Relaxed structures: Pnma SrZnO2(001) on I-42d ZnSnAs2(101)

4 cells of SrZnO2(001) on 2 of ZnSnAs2(101), with [100] along [010]; the film is strained by +1.0% and −1.8% in the plane and +0.4% along its normal. The learned potential PET-MAD placed the film on the substrate, for up to three pairs of terminations. DFT then relaxed up to 6 Å on each side of the interface, with the rest of the substrate held and the rest of the film rigid, and the same atoms of each slab alone.

The interface (40 As, 64 O, 20 Sn, 32 Sr and 52 Zn atoms), relaxed in r2SCAN+rVV10:
208
Lattice="5.8506 0 0 0 13.0893 0 0 0 64" pbc="T T F"
As 1.704 2.165 7.75
Zn 0.044 0.653 8.304
Zn 0.465 3.813 9.028
As 1.624 5.968 9.032
As 4.279 12.252 9.115
Sn 2.922 1.294 9.89
Sn 0.326 7.775 10.339
As 1.692 9.927 10.348
As 4.544 3.259 10.595
Sn 2.955 5.232 11.184
Sn 5.843 11.761 11.188
As 1.464 0.705 12.008
As 4.315 7.309 12.048
Zn 0.029 2.613 12.539
Zn 2.841 9.264 12.463
As 1.333 4.598 13.168
As 4.239 11.142 13.175
Zn 2.925 0.01 13.822
Zn 0 6.555 13.822
As 4.388 1.912 14.354
As 1.463 8.457 14.354
Sn 2.925 3.936 15.131
Sn 0 10.481 15.131
As 4.526 5.899 15.785
As 1.6 12.444 15.785
Sn 0 1.318 16.439
Sn 2.925 7.862 16.439
As 1.463 3.342 17.217
As 4.388 9.887 17.217
Zn 0 5.244 17.748
Zn 2.925 11.789 17.748
As 4.25 0.662 18.402
As 1.325 7.207 18.402
Zn 2.925 2.625 19.056
Zn 0 9.17 19.056
As 4.388 4.527 19.587
As 1.463 11.072 19.587
Sn 0 0.007 20.364
Sn 2.925 6.551 20.364
As 1.6 1.97 21.019
As 4.526 8.515 21.019
Sn 0 3.933 21.673
Sn 2.925 10.478 21.673
As 1.463 5.957 22.45
As 4.388 12.502 22.45
Zn 2.925 1.314 22.981
Zn 0 7.859 22.981
As 4.25 3.277 23.636
As 1.325 9.822 23.636
Zn 2.925 5.24 24.29
Zn 0 11.785 24.29
As 1.463 0.597 24.821
As 4.388 7.142 24.821
Sn 0 2.622 25.598
Sn 2.925 9.167 25.598
As 1.6 4.585 26.252
As 4.526 11.13 26.252
Sn 2.925 0.003 26.907
Sn 0 6.548 26.907
As 4.388 2.028 27.684
As 1.463 8.573 27.684
Zn 2.925 3.929 28.215
Zn 0 10.474 28.215
As 4.279 5.836 28.847
As 1.3 12.487 28.88
Zn 2.986 7.798 29.392
Zn 5.724 1.295 29.709
As 4.243 9.821 29.869
As 1.518 3.108 30.186
Sn 0.035 5.149 30.782
Sn 2.936 11.907 30.852
As 1.643 7.106 31.259
Sn 0.081 9.153 31.685
As 4.587 0.605 31.872
Sn 2.986 2.63 32.387
As 1.209 11.266 32.699
As 4.63 4.528 32.996
Zn 3.025 6.391 33.091
Zn 2.78 9.684 33.477
As 4.588 8.218 33.603
O 2.257 2.716 34.446
O 2.139 6.064 34.836
O 3.099 12.595 34.833
O 2.068 9.347 35.269
Zn 2.656 4.36 35.548
Zn 2.64 1.146 35.588
Sr 5.7 2.806 35.642
Sr 5.403 12.573 35.613
Sr 5.675 6.109 35.727
Zn 2.668 7.636 35.809
Zn 2.583 11.098 35.812
Sr 5.681 9.346 36.119
O 4.151 4.391 36.831
O 4.181 1.268 36.903
O 1.194 1.183 37.005
O 1.198 4.335 37.068
O 4.136 7.629 37.095
O 4.136 11.004 37.104
O 1.16 11.155 37.239
O 1.184 7.596 37.304
Zn 5.593 1.178 38.349
Sr 2.744 2.788 38.37
Zn 5.575 4.391 38.362
Sr 2.722 6.011 38.413
Sr 2.702 9.344 38.417
Sr 2.725 12.665 38.413
Zn 5.565 7.628 38.537
Zn 5.567 11.064 38.516
O 5.205 2.791 39.415
O 5.186 5.976 39.467
O 5.24 9.344 39.46
O 5.202 12.696 39.48
O 2.399 1.161 40.348
O 2.399 4.433 40.348
O 2.399 7.705 40.348
O 2.399 10.978 40.348
Sr 4.912 1.157 41.389
Zn 2.059 2.797 41.385
Sr 4.912 4.429 41.389
Zn 2.059 6.07 41.385
Sr 4.912 7.701 41.389
Zn 2.059 9.342 41.385
Sr 4.912 10.973 41.389
Zn 2.059 12.614 41.385
O 0.581 2.783 42.653
O 0.581 6.055 42.653
O 0.581 9.328 42.653
O 0.581 12.6 42.653
O 3.506 2.787 42.826
O 3.506 6.059 42.826
O 3.506 9.331 42.826
O 3.506 12.604 42.826
Sr 1.986 1.157 44.09
Zn 4.984 2.796 44.093
Sr 1.986 4.429 44.09
Zn 4.984 6.069 44.093
Sr 1.986 7.702 44.09
Zn 4.984 9.341 44.093
Sr 1.986 10.974 44.09
Zn 4.984 12.614 44.093
O 5.324 1.159 45.13
O 5.324 4.432 45.13
O 5.324 7.704 45.13
O 5.324 10.976 45.13
O 2.286 2.777 46.026
O 2.286 6.05 46.026
O 2.286 9.322 46.026
O 2.286 12.594 46.026
Zn 2.632 1.138 47.063
Sr 5.631 2.782 47.067
Zn 2.632 4.41 47.063
Sr 5.631 6.054 47.067
Zn 2.632 7.683 47.063
Sr 5.631 9.327 47.067
Zn 2.632 10.955 47.063
Sr 5.631 12.599 47.067
O 4.112 1.152 48.328
O 4.112 4.424 48.328
O 4.112 7.697 48.328
O 4.112 10.969 48.328
O 1.187 1.148 48.509
O 1.187 4.42 48.509
O 1.187 7.692 48.509
O 1.187 10.965 48.509
Zn 5.557 1.14 49.772
Sr 2.706 2.781 49.769
Zn 5.557 4.412 49.772
Sr 2.706 6.053 49.769
Zn 5.557 7.684 49.772
Sr 2.706 9.325 49.769
Zn 5.557 10.957 49.772
Sr 2.706 12.598 49.769
O 5.21 2.778 50.808
O 5.21 6.051 50.808
O 5.21 9.323 50.808
O 5.21 12.595 50.808
O 2.41 1.145 51.68
O 2.41 4.417 51.68
O 2.41 7.689 51.68
O 2.41 10.962 51.68
Zn 1.982 2.78 52.673
Zn 1.982 6.053 52.673
Zn 1.982 9.325 52.673
Zn 1.982 12.597 52.673
Sr 4.802 1.146 52.789
Sr 4.802 4.418 52.789
Sr 4.802 7.691 52.789
Sr 4.802 10.963 52.789
O 0.497 2.781 53.892
O 0.497 6.053 53.892
O 0.497 9.326 53.892
O 0.497 12.598 53.892
O 3.329 2.782 54.251
O 3.329 6.054 54.251
O 3.329 9.327 54.251
O 3.329 12.599 54.251
Sr 1.732 1.145 55.288
Sr 1.732 4.417 55.288
Sr 1.732 7.689 55.288
Sr 1.732 10.961 55.288
Zn 4.817 2.782 55.552
Zn 4.817 6.055 55.552
Zn 4.817 9.327 55.552
Zn 4.817 12.599 55.552
O 5.348 1.145 56.263
O 5.348 4.417 56.263
O 5.348 7.689 56.263
O 5.348 10.962 56.263

The strained slab of Pnma SrZnO2(001) alone (64 O, 32 Sr and 32 Zn atoms), relaxed in r2SCAN+rVV10:
128
Lattice="5.8506 0 0 0 13.0893 0 0 0 34.56" pbc="T T F"
O 2.219 2.788 6.592
O 2.219 6.06 6.592
O 2.219 9.332 6.592
O 2.219 12.605 6.592
Zn 2.764 1.152 7.304
Zn 2.764 4.424 7.304
Zn 2.764 7.696 7.304
Zn 2.764 10.969 7.304
Sr 0.003 2.788 7.571
Sr 0.003 6.06 7.571
Sr 0.003 9.332 7.571
Sr 0.003 12.604 7.571
O 4.262 1.151 8.599
O 4.262 4.424 8.599
O 4.262 7.696 8.599
O 4.262 10.968 8.599
O 1.242 1.152 8.962
O 1.242 4.424 8.962
O 1.242 7.696 8.962
O 1.242 10.969 8.962
Sr 2.789 2.788 10.077
Sr 2.789 6.06 10.077
Sr 2.789 9.333 10.077
Sr 2.789 12.605 10.077
Zn 5.614 1.151 10.19
Zn 5.614 4.423 10.19
Zn 5.614 7.696 10.19
Zn 5.614 10.968 10.19
O 5.168 2.787 11.17
O 5.168 6.059 11.17
O 5.168 9.332 11.17
O 5.168 12.604 11.17
O 2.374 1.153 12.048
O 2.374 4.426 12.048
O 2.374 7.698 12.048
O 2.374 10.97 12.048
Sr 4.887 1.149 13.088
Zn 2.034 2.79 13.084
Sr 4.887 4.421 13.088
Zn 2.034 6.062 13.084
Sr 4.887 7.694 13.088
Zn 2.034 9.335 13.084
Sr 4.887 10.966 13.088
Zn 2.034 12.607 13.084
O 0.556 2.776 14.352
O 0.556 6.048 14.352
O 0.556 9.32 14.352
O 0.556 12.593 14.352
O 3.481 2.779 14.526
O 3.481 6.051 14.526
O 3.481 9.324 14.526
O 3.481 12.596 14.526
Sr 1.961 1.15 15.789
Zn 4.959 2.789 15.793
Sr 1.961 4.422 15.789
Zn 4.959 6.061 15.793
Sr 1.961 7.694 15.789
Zn 4.959 9.334 15.793
Sr 1.961 10.967 15.789
Zn 4.959 12.606 15.793
O 5.299 1.152 16.83
O 5.299 4.424 16.83
O 5.299 7.697 16.83
O 5.299 10.969 16.83
O 2.261 2.77 17.726
O 2.261 6.042 17.726
O 2.261 9.314 17.726
O 2.261 12.587 17.726
Zn 2.607 1.131 18.762
Sr 5.606 2.775 18.767
Zn 2.607 4.403 18.762
Sr 5.606 6.047 18.767
Zn 2.607 7.676 18.762
Sr 5.606 9.319 18.767
Zn 2.607 10.948 18.762
Sr 5.606 12.592 18.767
O 4.087 1.145 20.027
O 4.087 4.417 20.027
O 4.087 7.689 20.027
O 4.087 10.961 20.027
O 1.162 1.141 20.208
O 1.162 4.413 20.208
O 1.162 7.685 20.208
O 1.162 10.957 20.208
Zn 5.532 1.133 21.471
Sr 2.68 2.773 21.468
Zn 5.532 4.405 21.471
Sr 2.68 6.046 21.468
Zn 5.532 7.677 21.471
Sr 2.68 9.318 21.468
Zn 5.532 10.949 21.471
Sr 2.68 12.59 21.468
O 5.185 2.771 22.508
O 5.185 6.043 22.508
O 5.185 9.316 22.508
O 5.185 12.588 22.508
O 2.385 1.138 23.38
O 2.385 4.41 23.38
O 2.385 7.682 23.38
O 2.385 10.954 23.38
Zn 1.957 2.773 24.372
Zn 1.957 6.045 24.372
Zn 1.957 9.318 24.372
Zn 1.957 12.59 24.372
Sr 4.777 1.139 24.489
Sr 4.777 4.411 24.489
Sr 4.777 7.683 24.489
Sr 4.777 10.956 24.489
O 0.472 2.774 25.592
O 0.472 6.046 25.592
O 0.472 9.318 25.592
O 0.472 12.591 25.592
O 3.304 2.775 25.95
O 3.304 6.047 25.95
O 3.304 9.319 25.95
O 3.304 12.592 25.95
Sr 1.707 1.137 26.987
Sr 1.707 4.41 26.987
Sr 1.707 7.682 26.987
Sr 1.707 10.954 26.987
Zn 4.792 2.775 27.252
Zn 4.792 6.047 27.252
Zn 4.792 9.32 27.252
Zn 4.792 12.592 27.252
O 5.323 1.138 27.963
O 5.323 4.41 27.963
O 5.323 7.682 27.963
O 5.323 10.954 27.963
